Relaxed crystal structures

Bi2Sn2Se2S3 (P-3m1), relaxed in r2SCAN+rVV10:
{"group": "P-3m1", "cell": {"a": 4.095, "c": 16.333}, "sites": [["S", "1a", 0, 0, 0], ["Sn", "2d", "1/3", "2/3", 0.103], ["S", "2d", "2/3", "1/3", 0.2036], ["Bi", "2c", 0, 0, 0.3169], ["Se", "2d", "1/3", "2/3", 0.4131]]}

Pb3Bi2Sn3S9 (R3m), relaxed in r2SCAN+rVV10:
{"group": "R3m", "cell": {"a": 4.102, "c": 89.116}, "sites": [["S", "3a", 0, 0, 0], ["Bi", "3a", 0, 0, 0.3487], ["S", "3a", 0, 0, 0.7027], ["Pb", "3a", 0, 0, 0.0556], ["S", "3a", 0, 0, 0.409], ["Sn", "3a", 0, 0, 0.7608], ["S", "3a", 0, 0, 0.1128], ["Pb", "3a", 0, 0, 0.466], ["S", "3a", 0, 0, 0.8192], ["Sn", "3a", 0, 0, 0.1711], ["S", "3a", 0, 0, 0.523], ["Pb", "3a", 0, 0, 0.8763], ["S", "3a", 0, 0, 0.2294], ["Sn", "3a", 0, 0, 0.5816], ["S", "3a", 0, 0, 0.9332], ["Bi", "3a", 0, 0, 0.2874], ["S", "3a", 0, 0, 0.6361]]}

Bi2Sn2Se2S3 (Pnma), relaxed in r2SCAN+rVV10:
{"group": "Pnma", "cell": {"a": 20.242, "b": 4.033, "c": 11.614}, "sites": [["Bi", "4c", 0.6204, 0.25, 0.8809], ["Bi", "4c", 0.6949, 0.75, 0.1776], ["Sn", "4c", 0.5235, 0.25, 0.2064], ["Sn", "4c", 0.5872, 0.75, 0.5076], ["Se", "4c", 0.6716, 0.75, 0.7444], ["Se", "4c", 0.7316, 0.25, 1.009], ["S", "4c", 0.5798, 0.75, 0.0709], ["S", "4c", 0.6309, 0.25, 0.3166], ["S", "4c", 0.4773, 0.75, 0.3759]]}

Bi2Sn2Se2S3 (Pnma), relaxed in r2SCAN+rVV10:
{"group": "Pnma", "cell": {"a": 18.011, "b": 4.079, "c": 13.455}, "sites": [["Bi", "4c", 0.6088, 0.25, 0.9646], ["Sn", "4c", 0.7078, 0.75, 0.202], ["Bi", "4c", 0.5068, 0.25, 0.2584], ["Sn", "4c", 0.602, 0.75, 0.4722], ["Se", "4c", 0.6478, 0.75, 0.8324], ["Se", "4c", 0.7409, 0.25, 0.0597], ["S", "4c", 0.5684, 0.75, 0.127], ["S", "4c", 0.6416, 0.25, 0.3488], ["S", "4c", 0.4627, 0.75, 0.3827]]}

Bi2Sn2Se2S3 (Pnma), no spin, relaxed in r2SCAN+rVV10:
{"group": "Pnma", "cell": {"a": 20.242, "b": 4.033, "c": 11.614}, "sites": [["Bi", "4c", 0.6204, 0.25, 0.8809], ["Bi", "4c", 0.6949, 0.75, 0.1776], ["Sn", "4c", 0.5235, 0.25, 0.2064], ["Sn", "4c", 0.5872, 0.75, 0.5076], ["Se", "4c", 0.6716, 0.75, 0.7444], ["Se", "4c", 0.7316, 0.25, 0.009], ["S", "4c", 0.5798, 0.75, 0.0709], ["S", "4c", 0.6308, 0.25, 0.3166], ["S", "4c", 0.4773, 0.75, 0.3759]]}
